Relaxed structures from a DFT study of these cases:
- MoCl5 adsorbed on a full inhibitor layer of butylphosphonic acid (bound by BuPO3H2 + OH* → PC4H10O3* + H2O; 1.4 per nm²) on amorphous WO3 with 4.1 OH per nm² (a model of tungsten's native oxide)
- the reaction MoCl5 → MoCl4* + Cl* at a full inhibitor layer of butylphosphonic acid (bound by BuPO3H2 + OH* → PC4H10O3* + H2O; 1.4 per nm²) on amorphous WO3 with 4.1 OH per nm² (a model of tungsten's native oxide)
- the reaction O-H* + MoCl5 → O-MoCl4* + HCl at a full inhibitor layer of butylphosphonic acid (bound by BuPO3H2 + OH* → PC4H10O3* + H2O; 1.4 per nm²) on amorphous WO3 with 4.1 OH per nm² (a model of tungsten's native oxide)
- the reaction [C4H9O3P]H* + MoCl5 → [C4H9O3P]MoCl4* + HCl at a full inhibitor layer of butylphosphonic acid (bound by BuPO3H2 + OH* → PC4H10O3* + H2O; 1.4 per nm²) on amorphous WO3 with 4.1 OH per nm² (a model of tungsten's native oxide)
- MoCl5 adsorbed on a full inhibitor layer of butylphosphonic acid (bound by BuPO3H2 + OH* → PC4H10O3* + H2O; 1.4 per nm²), less one molecule per cell, on amorphous WO3 with 4.1 OH per nm² (a model of tungsten's native oxide)
- the reaction MoCl5 → MoCl4* + Cl* at a full inhibitor layer of butylphosphonic acid (bound by BuPO3H2 + OH* → PC4H10O3* + H2O; 1.4 per nm²), less one molecule per cell, on amorphous WO3 with 4.1 OH per nm² (a model of tungsten's native oxide)
- the reaction [C4H9O3P]H* + MoCl5 → [C4H9O3P]MoCl4* + HCl at a full inhibitor layer of butylphosphonic acid (bound by BuPO3H2 + OH* → PC4H10O3* + H2O; 1.4 per nm²), less one molecule per cell, on amorphous WO3 with 4.1 OH per nm² (a model of tungsten's native oxide)
- the reaction O-H* + MoCl5 → O-MoCl4* + HCl at a full inhibitor layer of butylphosphonic acid (bound by BuPO3H2 + OH* → PC4H10O3* + H2O; 1.4 per nm²), less one molecule per cell, on amorphous WO3 with 4.1 OH per nm² (a model of tungsten's native oxide)

They can include metastable forms and reference structures, such as a clean host or a free molecule. Learned potentials proposed many of the starting structures, and made any amorphous part.

A slab (C4Cl4H14MoO77PW24, net moment 1 μB), relaxed in r2SCAN+rVV10 with the first 41 atoms held:
125
Lattice="13 0 0 -6.5 11.2583 0 0 0 27.5" pbc="T T F"
O 9.265 6.312 6
O 4.03 7.802 6.834
O 5.083 1.396 6.901
O 6.802 7.093 6.995
W 8.525 6.497 7.505
O 9.619 2.319 7.848
W 5.19 7.299 7.954
O -4.59 11.031 8.09
O 8.461 4.839 8.161
O -3.351 7.589 8.39
W 5.209 1.922 8.495
O -0.436 8.037 8.541
O 4.078 3.421 8.591
O 6.772 2.964 8.651
O 0 2.267 8.779
O 4.562 5.848 8.786
O 1.914 5.646 9.039
W 8.707 3.062 9.056
O 5.324 8.605 9.173
O 6.236 0.538 9.312
O -2.498 9.727 9.434
O 3.776 1.086 9.534
O 7.17 6.813 9.628
W -1.751 8.041 9.59
W 3.143 4.679 9.686
W -3.952 10.958 9.659
O -5.116 9.355 10.006
O -2.032 6.262 10.066
O 8.383 1.628 10.191
O 9.856 3.882 10.182
O 2.038 3.284 10.321
W 0.402 2.379 10.407
O 1.269 0.734 10.642
W 6.707 8.163 10.662
O -0.513 4.042 10.75
W 7.045 0.512 11.014
O 11.819 1.503 11.228
O 2.555 7.682 11.188
O 1.342 10.29 11.179
O 3.686 5.254 11.291
O -0.996 8.367 11.286
O 5.675 9.832 11.31
W -1.929 4.966 11.422
O 5.264 7.309 11.644
O 5.406 0.197 11.775
O -3.474 10.386 11.775
O 9.251 5.732 11.975
O 7.753 7.875 12.183
W 5.105 11.235 12.211
O -1.004 6.089 12.448
W 3.569 7.052 12.387
O 7.277 1.734 12.5
O 3.26 1.662 12.614
O 10.549 3.706 12.748
O 3.446 11.005 12.714
O 0.644 2.679 12.76
W 3.881 0.123 12.967
W -0.697 8.182 13.219
W 8.779 6.793 13.345
O -2.701 7.705 13.342
O 1.026 8.802 13.301
O 2.309 6.072 13.504
O 3.586 8.483 13.572
O -1.374 9.719 13.683
O 6.088 11.218 13.667
O 7.227 5.908 14.001
O 4.61 5.85 14.056
O 5.337 0.964 14.221
W 6.841 1.899 14.289
W 0.786 3.139 14.443
O 2.637 3.539 14.371
O 6.157 3.501 14.354
W 2.373 9.801 14.42
O 7.936 0.069 14.465
O 9.679 5.425 14.521
O -3.698 10.898 14.531
O 8.68 2.828 14.584
W 10.243 3.686 14.612
O -0.789 4.059 14.615
O 10.997 1.813 14.765
O -0.532 7.329 14.828
O 8.273 8.162 14.845
W 3.02 5.27 15.088
O 0.532 1.683 15.423
W 6.046 5.543 15.393
O 3.959 10.5 15.357
H -0.845 6.683 15.514
W -4.632 9.766 15.618
W 11.8 0.454 15.683
O 1.264 4.632 15.846
O 1.798 9.019 15.825
O 4.416 4.679 16.125
O 6.712 10.392 16.068
O 2.731 6.711 16.165
O 6.028 7.032 16.203
H 2.146 7.508 16.205
O 6.925 1.778 16.31
H 0.528 5.148 16.302
O 10.394 3.867 16.535
H 7.266 3.667 16.62
O 7.149 4.629 16.594
O -0.838 5.706 16.902
O -3.775 9.549 17.062
O 11.551 0.993 17.287
Cl 4.116 1.371 17.326
H 8.879 6.278 17.407
P -1.683 4.649 17.55
Cl -0.685 9.941 17.632
Mo 6.364 0.867 17.734
H -1.055 2.616 18.032
H -2.825 7.315 17.997
O -0.768 3.541 18.186
C -3.54 6.545 18.297
Cl 8.513 0.234 18.351
C -2.767 5.315 18.788
H 6.794 5.891 18.884
H 8.103 8.044 18.975
H 9.565 4.505 19.096
C 8.521 7.111 19.362
Cl 6.229 2.08 19.633
H -2.141 5.568 19.651
C 7.388 6.173 19.756
H 7.754 5.253 20.219
H -3.892 7.384 20.245
H 6.721 6.651 20.475

A slab (C4Cl5H15MoO77PW24, net moment 1 μB), relaxed in r2SCAN+rVV10 with the first 41 atoms held:
127
Lattice="13 0 0 -6.5 11.2583 0 0 0 27.5" pbc="T T F"
O 9.265 6.312 6
O 4.03 7.802 6.834
O 5.083 1.396 6.901
O 6.802 7.093 6.995
W 8.525 6.497 7.505
O 9.619 2.319 7.848
W 5.19 7.299 7.954
O -4.59 11.031 8.09
O 8.461 4.839 8.161
O -3.351 7.589 8.39
W 5.209 1.922 8.495
O -0.436 8.037 8.541
O 4.078 3.421 8.591
O 6.772 2.964 8.651
O 0 2.267 8.779
O 4.562 5.848 8.786
O 1.914 5.646 9.039
W 8.707 3.062 9.056
O 5.324 8.605 9.173
O 6.236 0.538 9.312
O -2.498 9.727 9.434
O 3.776 1.086 9.534
O 7.17 6.813 9.628
W -1.751 8.041 9.59
W 3.143 4.679 9.686
W -3.952 10.958 9.659
O -5.116 9.355 10.006
O -2.032 6.262 10.066
O 8.383 1.628 10.191
O 9.856 3.882 10.182
O 2.038 3.284 10.321
W 0.402 2.379 10.407
O 1.269 0.734 10.642
W 6.707 8.163 10.662
O -0.513 4.042 10.75
W 7.045 0.512 11.014
O 11.819 1.503 11.228
O 2.555 7.682 11.188
O 1.342 10.29 11.179
O 3.686 5.254 11.291
O -0.996 8.367 11.286
O 5.678 9.828 11.298
W -1.93 4.951 11.42
O 5.273 7.3 11.639
O 5.367 0.189 11.73
O -3.494 10.35 11.729
O 9.224 5.747 11.981
O 7.739 7.909 12.212
W 5.109 11.227 12.203
W 3.571 7.045 12.382
O 7.252 1.645 12.522
O -1.031 6.097 12.459
O 3.203 1.614 12.629
O 10.547 3.725 12.748
O 3.455 10.988 12.689
O 0.628 2.726 12.767
W 3.888 0.085 12.904
W -0.709 8.152 13.216
W 8.751 6.798 13.331
O 1.019 8.728 13.31
O -2.741 7.725 13.409
O 2.319 6.049 13.489
O 3.586 8.461 13.569
O -1.358 9.711 13.659
O 6.08 11.196 13.674
O 7.233 5.944 14.048
O 4.613 5.863 14.088
O 5.277 0.94 14.235
W 6.763 1.903 14.347
O 6.091 3.51 14.255
O 7.932 0.015 14.432
O 2.614 3.517 14.442
W 2.35 9.764 14.428
O -3.756 10.706 14.396
O 8.633 2.865 14.508
W 0.751 3.161 14.457
O 9.672 5.446 14.545
W 10.184 3.708 14.627
O -0.851 4.032 14.641
O 10.915 1.781 14.782
O -0.561 7.307 14.843
O 8.199 8.298 14.894
W 3.024 5.271 15.09
O 3.974 10.438 15.331
O 0.466 1.686 15.398
W 6.045 5.494 15.432
H -0.958 6.682 15.494
W 11.768 0.445 15.631
W -4.538 9.809 15.735
O 1.199 4.726 15.767
O 1.761 9.014 15.849
O 4.403 4.643 16.133
O 6.83 10.4 16.076
O 7 1.844 16.24
H 0.48 5.229 16.241
O 2.761 6.715 16.169
H 2.163 7.503 16.215
O 6.041 6.957 16.287
O 10.336 3.795 16.547
H 7.169 3.51 16.59
O 7.117 4.501 16.568
Cl 3.199 0.698 16.762
H 6.374 1.478 16.897
O -0.985 5.684 16.989
O 11.528 0.874 17.269
Cl -3.534 8.868 17.508
P -1.625 4.455 17.551
O -0.507 3.378 17.797
H -0.805 2.45 17.894
H 8.845 5.726 18.083
O 2.535 3.387 18.289
Cl 5.338 1.728 18.876
Mo 2.993 1.921 18.898
C 9.419 5.781 19.015
H -3.039 6.728 19.005
C -2.546 4.656 19.059
Cl 1.128 0.589 19.24
H 9.987 3.682 19.243
H 6.894 4.587 19.239
H -1.818 4.819 19.86
H 7.995 3.61 20.208
C 7.483 4.573 20.158
C 8.451 5.748 20.197
H 7.883 6.682 20.193
H 6.788 4.606 20.998
H 9.022 5.74 21.132
Cl 3.132 2.293 21.156

A slab (C4Cl5H15MoO77PW24, net moment 1 μB), relaxed in r2SCAN+rVV10 with the first 41 atoms held:
127
Lattice="13 0 0 -6.5 11.2583 0 0 0 27.5" pbc="T T F"
O 9.265 6.312 6
O 4.03 7.802 6.834
O 5.083 1.396 6.901
O 6.802 7.093 6.995
W 8.525 6.497 7.505
O 9.619 2.319 7.848
W 5.19 7.299 7.954
O -4.59 11.031 8.09
O 8.461 4.839 8.161
O -3.351 7.589 8.39
W 5.209 1.922 8.495
O -0.436 8.037 8.541
O 4.078 3.421 8.591
O 6.772 2.964 8.651
O 0 2.267 8.779
O 4.562 5.848 8.786
O 1.914 5.646 9.039
W 8.707 3.062 9.056
O 5.324 8.605 9.173
O 6.236 0.538 9.312
O -2.498 9.727 9.434
O 3.776 1.086 9.534
O 7.17 6.813 9.628
W -1.751 8.041 9.59
W 3.143 4.679 9.686
W -3.952 10.958 9.659
O -5.116 9.355 10.006
O -2.032 6.262 10.066
O 8.383 1.628 10.191
O 9.856 3.882 10.182
O 2.038 3.284 10.321
W 0.402 2.379 10.407
O 1.269 0.734 10.642
W 6.707 8.163 10.662
O -0.513 4.042 10.75
W 7.045 0.512 11.014
O 11.819 1.503 11.228
O 2.555 7.682 11.188
O 1.342 10.29 11.179
O 3.686 5.254 11.291
O -0.996 8.367 11.286
O 5.676 9.823 11.3
W -1.924 4.952 11.421
O 5.274 7.304 11.644
O 5.363 0.178 11.747
O -3.508 10.35 11.826
O 9.236 5.703 11.97
O 7.773 7.847 12.152
W 5.093 11.228 12.188
O -1.012 6.099 12.446
W 3.573 7.054 12.384
O 7.251 1.657 12.514
O 3.225 1.614 12.676
O 3.439 11.002 12.685
O 0.636 2.695 12.764
O 10.598 3.713 12.755
W 3.918 0.09 12.96
W -0.704 8.142 13.218
W 8.768 6.765 13.319
O 1.015 8.748 13.299
O -2.723 7.688 13.396
O 2.316 6.08 13.493
O 3.588 8.484 13.561
O 6.07 11.235 13.647
O -1.378 9.685 13.691
O 7.262 5.906 14.047
O 4.625 5.878 14.083
O 5.316 0.935 14.264
W 6.799 1.916 14.35
O 6.113 3.519 14.309
O 7.937 0.033 14.423
O 2.634 3.572 14.35
W 2.345 9.776 14.421
O 8.676 2.876 14.47
W 0.793 3.128 14.452
O 9.705 5.435 14.539
W 10.232 3.697 14.63
O 8.109 8.352 14.643
O -3.678 10.841 14.642
O -0.79 4.024 14.652
O 10.963 1.79 14.828
O -0.519 7.279 14.829
W 3.022 5.289 15.084
O 3.958 10.456 15.334
O 0.541 1.642 15.393
W 6.054 5.524 15.434
H -0.902 6.655 15.489
W 11.804 0.404 15.631
W -4.568 9.717 15.686
O 1.269 4.641 15.842
O 1.742 9.036 15.842
O 6.734 10.265 15.929
O 7.075 1.841 16.223
O 4.404 4.715 16.152
O 2.706 6.735 16.15
O 6.093 7.015 16.243
H 2.1 7.516 16.185
H 0.548 5.147 16.315
O 10.364 3.822 16.559
O 7.105 4.548 16.608
O 3.508 2.179 16.656
H 7.129 3.567 16.695
H 6.813 1.096 16.798
Cl -3.095 8.412 16.835
O -0.893 5.656 17.004
O 11.64 0.822 17.286
P -1.578 4.447 17.56
H -0.821 2.403 17.833
O -0.5 3.331 17.815
Cl -1.087 11.005 17.811
Cl -4.439 11.009 17.892
Mo 3.861 1.471 18.106
H 8.974 5.937 18.239
Cl 5.551 2.801 18.932
H -2.692 6.824 18.966
C -2.464 4.706 19.084
C -3.342 5.957 19.094
H 9.955 3.794 19.257
H 7.046 5.154 19.666
Cl 2.509 2.193 19.818
H -1.704 4.759 19.87
C 8.849 6.109 20.38
H 8.419 7.115 20.393
C 7.731 5.086 20.514
H 8.108 4.062 20.551
H -3.476 6.053 21.241
H 7.151 5.248 21.424

A slab (C4H15O77PW24), relaxed in r2SCAN+rVV10 with the first 41 atoms held:
121
Lattice="13 0 0 -6.5 11.2583 0 0 0 27.5" pbc="T T F"
O 9.265 6.312 6
O 4.03 7.802 6.834
O 5.083 1.396 6.901
O 6.802 7.093 6.995
W 8.525 6.497 7.505
O 9.619 2.319 7.848
W 5.19 7.299 7.954
O -4.59 11.031 8.09
O 8.461 4.839 8.161
O -3.351 7.589 8.39
W 5.209 1.922 8.495
O -0.436 8.037 8.541
O 4.078 3.421 8.591
O 6.772 2.964 8.651
O 0 2.267 8.779
O 4.562 5.848 8.786
O 1.914 5.646 9.039
W 8.707 3.062 9.056
O 5.324 8.605 9.173
O 6.236 0.538 9.312
O -2.498 9.727 9.434
O 3.776 1.086 9.534
O 7.17 6.813 9.628
W -1.751 8.041 9.59
W 3.143 4.679 9.686
W -3.952 10.958 9.659
O -5.116 9.355 10.006
O -2.032 6.262 10.066
O 8.383 1.628 10.191
O 9.856 3.882 10.182
O 2.038 3.284 10.321
W 0.402 2.379 10.407
O 1.269 0.734 10.642
W 6.707 8.163 10.662
O -0.513 4.042 10.75
W 7.045 0.512 11.014
O 11.819 1.503 11.228
O 2.555 7.682 11.188
O 1.342 10.29 11.179
O 3.686 5.254 11.291
O -0.996 8.367 11.286
O 5.678 9.831 11.313
W -1.927 4.964 11.417
O 5.259 7.307 11.641
O 5.385 0.172 11.743
O -3.496 10.379 11.759
O 9.239 5.723 11.98
O 7.736 7.863 12.194
W 5.103 11.234 12.21
O -1.01 6.092 12.448
W 3.57 7.044 12.382
O 7.268 1.663 12.528
O 3.26 1.68 12.551
O 10.572 3.7 12.729
O 3.447 10.991 12.71
O 0.643 2.665 12.758
W 3.876 0.143 12.921
W -0.723 8.176 13.215
W 8.77 6.782 13.348
O -2.716 7.706 13.323
O 1.015 8.784 13.313
O 2.308 6.056 13.5
O 3.58 8.468 13.577
O -1.396 9.714 13.674
O 6.077 11.217 13.675
O 7.244 5.882 14.04
O 4.611 5.852 14.08
O 5.282 0.943 14.221
W 6.786 1.884 14.335
W 0.775 3.13 14.441
O 2.63 3.527 14.378
O 6.105 3.487 14.356
W 2.35 9.776 14.413
O 7.939 0.049 14.466
O 8.667 2.873 14.465
O 9.708 5.437 14.521
O -3.747 10.931 14.477
W 10.225 3.684 14.585
O -0.789 4.051 14.608
O 10.969 1.803 14.768
O -0.563 7.325 14.83
O 8.283 8.168 14.858
W 3.008 5.265 15.086
O 0.509 1.68 15.432
W 6.044 5.5 15.417
O 3.953 10.486 15.356
H -0.879 6.659 15.492
W -4.632 9.794 15.587
W 11.781 0.447 15.679
O 1.782 9.028 15.847
O 1.256 4.618 15.856
O 4.389 4.663 16.138
O 6.711 10.395 16.073
O 7.033 1.806 16.242
O 2.714 6.708 16.165
H 2.133 7.509 16.183
H 0.516 5.129 16.304
O 6.053 6.978 16.252
O 10.352 3.828 16.522
H 7.524 1.082 16.645
H 7.155 3.547 16.636
O 7.09 4.527 16.614
O -0.881 5.669 16.901
O -3.711 9.66 17.006
O 11.505 0.976 17.287
H 8.797 6.305 17.33
P -1.754 4.632 17.54
H -2.848 7.306 17.84
H -1.124 2.604 18.027
C -3.592 6.588 18.193
O -0.888 3.529 18.254
C -2.868 5.349 18.73
H 8.145 8.188 18.824
H 6.734 6.093 18.873
H 9.433 4.564 19.031
C 8.525 7.255 19.247
H -2.262 5.603 19.607
C 7.356 6.399 19.717
H -3.853 7.54 20.102
H 7.691 5.5 20.24
H 6.726 6.957 20.411

A slab (C4Cl5H15MoO77PW24, net moment 1 μB), relaxed in r2SCAN+rVV10 with the first 41 atoms held:
127
Lattice="13 0 0 -6.5 11.2583 0 0 0 27.5" pbc="T T F"
O 9.265 6.312 6
O 4.03 7.802 6.834
O 5.083 1.396 6.901
O 6.802 7.093 6.995
W 8.525 6.497 7.505
O 9.619 2.319 7.848
W 5.19 7.299 7.954
O -4.59 11.031 8.09
O 8.461 4.839 8.161
O -3.351 7.589 8.39
W 5.209 1.922 8.495
O -0.436 8.037 8.541
O 4.078 3.421 8.591
O 6.772 2.964 8.651
O 0 2.267 8.779
O 4.562 5.848 8.786
O 1.914 5.646 9.039
W 8.707 3.062 9.056
O 5.324 8.605 9.173
O 6.236 0.538 9.312
O -2.498 9.727 9.434
O 3.776 1.086 9.534
O 7.17 6.813 9.628
W -1.751 8.041 9.59
W 3.143 4.679 9.686
W -3.952 10.958 9.659
O -5.116 9.355 10.006
O -2.032 6.262 10.066
O 8.383 1.628 10.191
O 9.856 3.882 10.182
O 2.038 3.284 10.321
W 0.402 2.379 10.407
O 1.269 0.734 10.642
W 6.707 8.163 10.662
O -0.513 4.042 10.75
W 7.045 0.512 11.014
O 11.819 1.503 11.228
O 2.555 7.682 11.188
O 1.342 10.29 11.179
O 3.686 5.254 11.291
O -0.996 8.367 11.286
O 5.663 9.815 11.291
W -1.924 4.956 11.419
O 5.274 7.291 11.634
O 5.374 0.191 11.743
O -3.486 10.346 11.762
O 9.237 5.74 11.991
O 7.743 7.888 12.219
W 5.083 11.225 12.177
O -1.012 6.098 12.443
W 3.575 7.046 12.379
O 7.277 1.647 12.536
O 3.207 1.603 12.656
O 0.654 2.723 12.718
O 10.569 3.707 12.733
O 3.433 10.993 12.706
W 3.888 0.075 12.949
W -0.675 8.158 13.207
W 8.779 6.794 13.349
O 1.047 8.775 13.306
O -2.714 7.716 13.397
O 2.331 6.068 13.496
O 3.608 8.473 13.561
O 6.083 11.252 13.611
O -1.344 9.7 13.663
O 4.637 5.857 14.096
O 7.262 5.928 14.085
O 5.293 0.924 14.235
W 6.791 1.876 14.343
W 0.791 3.17 14.405
O 2.652 3.548 14.373
O 6.12 3.483 14.35
W 2.392 9.786 14.418
O 7.963 0.045 14.484
O 8.677 2.861 14.485
O 9.706 5.428 14.534
O -3.722 10.748 14.508
W 10.232 3.682 14.607
O -0.792 4.059 14.599
O 10.983 1.798 14.802
O -0.489 7.282 14.804
O -4.73 8.249 14.966
W 3.038 5.274 15.093
O 4.02 10.458 15.32
O 0.527 1.707 15.358
W 6.056 5.5 15.447
H -0.882 6.676 15.48
W 11.861 0.424 15.623
O 1.256 4.669 15.806
O 1.821 9.029 15.846
W -4.426 9.745 15.825
O 6.872 10.427 15.892
O 4.4 4.651 16.152
O 2.749 6.716 16.172
H 2.165 7.515 16.196
O 7.02 1.806 16.253
H 0.526 5.186 16.258
O 6.048 6.958 16.31
O 10.394 3.816 16.539
H 7.16 3.517 16.635
O 7.099 4.498 16.615
Cl -2.376 8.994 16.616
H 7.44 1.051 16.679
O -0.886 5.702 16.92
Cl 2.707 0.58 17.34
O 11.645 0.866 17.267
P -1.599 4.532 17.522
H 8.798 5.641 17.723
H -0.837 2.505 17.871
O -0.537 3.438 17.917
O -4.953 9.284 17.865
H -3.237 6.914 18.455
C 9.311 5.937 18.642
C -2.579 4.928 18.949
H 7.073 4.344 19.175
Mo -4.675 10.395 19.183
H 10.009 3.975 19.296
H 7.549 6.802 19.459
H -1.901 5.291 19.728
Cl 0.635 0.963 19.787
C 8.278 6.047 19.762
C 7.541 4.75 20.074
Cl -2.609 10.283 20.055
H 8.201 3.986 20.489
H 8.758 6.431 20.669
H 6.754 4.924 20.809
Cl 7.413 9.197 20.89

A slab (C4Cl4H14MoO77PW24, net moment 1 μB), relaxed in r2SCAN+rVV10 with the first 41 atoms held:
125
Lattice="13 0 0 -6.5 11.2583 0 0 0 27.5" pbc="T T F"
O 9.265 6.312 6
O 4.03 7.802 6.834
O 5.083 1.396 6.901
O 6.802 7.093 6.995
W 8.525 6.497 7.505
O 9.619 2.319 7.848
W 5.19 7.299 7.954
O -4.59 11.031 8.09
O 8.461 4.839 8.161
O -3.351 7.589 8.39
W 5.209 1.922 8.495
O -0.436 8.037 8.541
O 4.078 3.421 8.591
O 6.772 2.964 8.651
O 0 2.267 8.779
O 4.562 5.848 8.786
O 1.914 5.646 9.039
W 8.707 3.062 9.056
O 5.324 8.605 9.173
O 6.236 0.538 9.312
O -2.498 9.727 9.434
O 3.776 1.086 9.534
O 7.17 6.813 9.628
W -1.751 8.041 9.59
W 3.143 4.679 9.686
W -3.952 10.958 9.659
O -5.116 9.355 10.006
O -2.032 6.262 10.066
O 8.383 1.628 10.191
O 9.856 3.882 10.182
O 2.038 3.284 10.321
W 0.402 2.379 10.407
O 1.269 0.734 10.642
W 6.707 8.163 10.662
O -0.513 4.042 10.75
W 7.045 0.512 11.014
O 11.819 1.503 11.228
O 2.555 7.682 11.188
O 1.342 10.29 11.179
O 3.686 5.254 11.291
O -0.996 8.367 11.286
O 5.676 9.823 11.318
W -1.935 4.941 11.448
O 5.285 7.291 11.639
O 5.358 0.204 11.727
O -3.502 10.399 11.762
O 9.256 5.711 12.008
O 7.759 7.882 12.194
W 5.087 11.229 12.202
O -0.996 6.096 12.435
W 3.582 7.05 12.369
O 7.274 1.619 12.537
O 3.198 1.689 12.645
O 3.439 10.988 12.689
O 10.633 3.739 12.818
W 3.874 0.157 12.937
O 0.618 2.926 12.927
W -0.722 8.161 13.175
W 8.749 6.788 13.35
O 2.369 6.005 13.431
O -2.703 7.679 13.374
O 1.002 8.649 13.387
O 3.583 8.457 13.579
O -1.373 9.7 13.641
O 6.039 11.218 13.687
O 7.243 5.843 13.979
O 4.63 5.842 14.062
O 5.269 0.907 14.234
O 6.062 3.47 14.283
W 6.768 1.872 14.361
O 8.631 2.866 14.409
O 1.432 11.227 14.443
W 2.379 9.744 14.493
O -3.715 10.855 14.495
W 0.721 3.226 14.627
O 9.689 5.451 14.607
W 10.16 3.698 14.702
O 2.589 3.489 14.806
O -0.609 7.166 14.837
O 10.887 1.75 14.856
O -0.937 3.989 14.925
O 8.279 8.102 14.869
W 3.064 5.32 15.086
H -1.435 6.717 15.074
H 0.448 5.876 15.251
O 0.455 1.63 15.384
O 1.08 5.127 15.404
W 6.074 5.465 15.401
O 3.965 10.431 15.376
W -4.606 9.728 15.605
W 11.809 0.421 15.65
O 1.772 8.985 15.904
O 6.729 10.335 16.024
O 7.022 1.8 16.194
O 4.441 4.689 16.152
O 2.888 6.751 16.195
O 6.127 6.95 16.217
H 2.27 7.529 16.255
H 7.042 3.467 16.533
O 10.065 3.69 16.627
O 7.116 4.455 16.557
H 7.765 1.724 16.912
O -3.701 9.556 17.03
O 11.683 0.892 17.324
H -3.551 6.169 17.507
Cl 0.673 3.384 17.897
O 8.723 2.009 17.97
P 9.604 3.204 18.047
H 7.484 7.616 18.314
H -2.23 5.797 18.611
C -3.315 5.934 18.552
H 7.909 4.681 18.738
O 10.936 2.884 18.825
Cl 1.1 0.285 18.869
C 8.98 4.625 18.929
H -3.147 7.977 19.149
Mo -0.576 1.775 19.167
C -3.733 7.103 19.442
C 7.784 7.439 19.35
H 7.154 6.637 19.74
H 7.552 8.339 19.921
H 9.119 4.396 19.991
Cl 11.106 0.273 20.289
H -3.463 6.879 20.479
Cl 0.155 2.721 21.072
